Relaxed surfaces of As11Zr10 (P-6m2)

Miller indices refer to the conventional cell with roughly a = 3.8 Å, c = 34.6 Å. A slab's termination, or an adsorbate's site, needn't be the most stable one. Unless it was free, the lattice is the bulk crystal's, which may come from another functional.

A (0001) slab (11 As and 10 Zr atoms), relaxed in r2SCAN:
21
Lattice="3.8363 0 0 -1.9181 3.3223 0 0 0 47.1879" pbc="T T F"
As 0 0 7.516
Zr 1.918 1.107 8.892
As 0 2.215 10.717
Zr 1.918 1.107 12.381
As 0 0 13.922
Zr 0 2.215 15.442
As 1.918 1.107 17.153
Zr 0 2.215 18.87
As 0 0 20.372
Zr 1.918 1.107 21.878
As 0 2.215 23.594
Zr 1.918 1.107 25.31
As 0 0 26.816
Zr 0 2.215 28.318
As 1.918 1.107 30.035
Zr 0 2.215 31.746
As 0 0 33.266
Zr 1.918 1.107 34.807
As 0 2.215 36.47
Zr 1.918 1.107 38.296
As 0 0 39.671

A (10-10) slab (44 As and 40 Zr atoms), relaxed in r2SCAN with the first 42 atoms held:
84
Lattice="3.8363 0 0 0 34.6983 0 0 0 29.3966" pbc="T T F"
Zr 1.918 1.717 11.93
As 1.918 6.441 11.93
Zr 1.918 11.187 11.93
Zr 1.918 14.611 11.93
Zr 1.918 20.087 11.93
Zr 1.918 23.511 11.93
As 1.918 28.258 11.93
Zr 1.918 32.982 11.93
As 0 3.222 13.037
As 0 9.668 13.037
As 0 16.094 13.037
As 0 18.604 13.037
As 0 25.031 13.037
As 0 31.476 13.037
As 1.918 0 14.145
Zr 1.918 4.728 14.145
Zr 1.918 8.153 14.145
As 1.918 12.884 14.145
As 1.918 21.815 14.145
Zr 1.918 26.545 14.145
Zr 1.918 29.971 14.145
Zr 0 1.717 15.252
As 0 6.441 15.252
Zr 0 11.187 15.252
Zr 0 14.611 15.252
Zr 0 20.087 15.252
Zr 0 23.511 15.252
As 0 28.258 15.252
Zr 0 32.982 15.252
As 1.918 3.222 16.359
As 1.918 9.668 16.359
As 1.918 16.094 16.359
As 1.918 18.604 16.359
As 1.918 25.031 16.359
As 1.918 31.476 16.359
As 0 0 17.467
Zr 0 4.728 17.467
Zr 0 8.153 17.467
As 0 12.884 17.467
As 0 21.815 17.467
Zr 0 26.545 17.467
Zr 0 29.971 17.467
As 1.918 12.809 7.628
As 1.918 21.889 7.628
As 1.918 0 7.69
Zr 0 14.422 8.699
Zr 0 20.276 8.699
Zr 0 1.594 8.818
Zr 0 11.243 8.784
Zr 0 23.455 8.784
Zr 0 33.104 8.818
As 1.918 3.357 9.565
As 1.918 9.509 9.576
As 1.918 16.056 9.624
As 1.918 18.643 9.624
As 1.918 25.189 9.576
As 1.918 31.341 9.565
As 0 0 10.932
Zr 0 4.653 10.913
Zr 0 8.218 10.925
As 0 12.865 10.878
As 0 21.833 10.878
Zr 0 26.48 10.925
Zr 0 30.045 10.913
Zr 1.918 1.791 18.482
As 1.918 6.441 18.466
Zr 1.918 11.105 18.483
Zr 1.918 14.689 18.47
Zr 1.918 20.009 18.47
Zr 1.918 23.593 18.483
As 1.918 28.257 18.466
Zr 1.918 32.908 18.482
As 0 16.172 19.562
As 0 18.526 19.562
As 0 3.084 19.828
As 0 9.783 19.823
As 0 24.915 19.823
As 0 31.615 19.828
Zr 1.918 4.842 20.577
Zr 1.918 8.033 20.584
Zr 1.918 26.666 20.584
Zr 1.918 29.856 20.577
As 0 6.435 21.711
As 0 28.264 21.711

A (10-11) slab (44 As and 40 Zr atoms), relaxed in r2SCAN with the first 51 atoms held:
84
Lattice="3.8363 0 0 1.9181 34.857 0 0 0 31.1729" pbc="T T F"
Zr 1.918 19.468 11.745
As 3.836 8.99 11.854
As 3.836 34.118 12.035
Zr 1.918 22.876 12.071
Zr 1.918 3.967 12.486
As 3.836 15.387 12.467
As 1.918 27.601 12.524
As 3.836 17.886 12.706
Zr 1.918 7.377 12.812
Zr 1.918 32.304 12.974
Zr 3.836 0.864 13.301
As 1.918 12.086 13.263
As 3.836 24.283 13.318
As 3.836 5.567 13.751
As 3.836 30.7 13.933
As 1.918 20.976 14.114
Zr 3.836 10.292 14.204
As 1.918 2.257 14.547
Zr 3.836 13.7 14.53
Zr 1.918 25.685 14.565
Zr 1.918 29.095 14.892
Zr 3.836 19.151 15.052
As 1.918 8.674 15.161
As 1.918 33.801 15.342
Zr 3.836 22.56 15.378
Zr 3.836 3.651 15.793
As 1.918 15.071 15.774
As 3.836 27.285 15.831
As 1.918 17.57 16.013
Zr 3.836 7.061 16.119
Zr 3.836 31.987 16.281
Zr 1.918 0.548 16.608
As 3.836 11.769 16.57
As 1.918 23.967 16.626
As 1.918 5.25 17.059
As 1.918 30.383 17.24
As 3.836 20.66 17.422
Zr 1.918 9.975 17.511
Zr 1.918 13.384 17.837
As 3.836 1.941 17.854
Zr 3.836 25.368 17.872
Zr 3.836 28.779 18.199
Zr 1.918 18.835 18.359
As 3.836 8.357 18.469
As 3.836 33.485 18.649
Zr 1.918 22.243 18.686
Zr 1.918 3.334 19.1
As 3.836 14.754 19.081
As 1.918 26.968 19.138
As 3.836 17.253 19.32
Zr 1.918 6.744 19.427
As 1.918 21.727 7.604
Zr 3.836 19.954 8.551
Zr 3.836 23.149 8.929
As 1.918 34.423 8.859
As 1.918 18.344 9.343
Zr 3.836 32.715 9.822
As 1.918 24.776 9.897
As 3.836 12.389 10.044
Zr 1.918 1.061 10.125
As 1.918 30.904 10.453
As 3.836 21.324 10.868
Zr 1.918 10.722 11.032
As 3.836 2.732 11.071
Zr 1.918 13.895 11.296
Zr 3.836 25.935 11.361
Zr 3.836 29.484 11.676
Zr 1.918 31.603 19.495
As 1.918 11.449 19.703
Zr 3.836 0.309 19.831
As 3.836 23.51 20.092
As 3.836 4.938 20.261
As 3.836 30.184 20.716
Zr 3.836 9.704 20.884
Zr 3.836 12.883 20.943
Zr 1.918 25.168 21.051
As 1.918 1.467 21.29
Zr 1.918 28.376 21.349
As 1.918 8.048 21.9
Zr 3.836 3.136 22.204
As 1.918 11.508 22.336
As 3.836 26.667 22.315
Zr 3.836 6.293 22.542
As 1.918 4.6 23.522
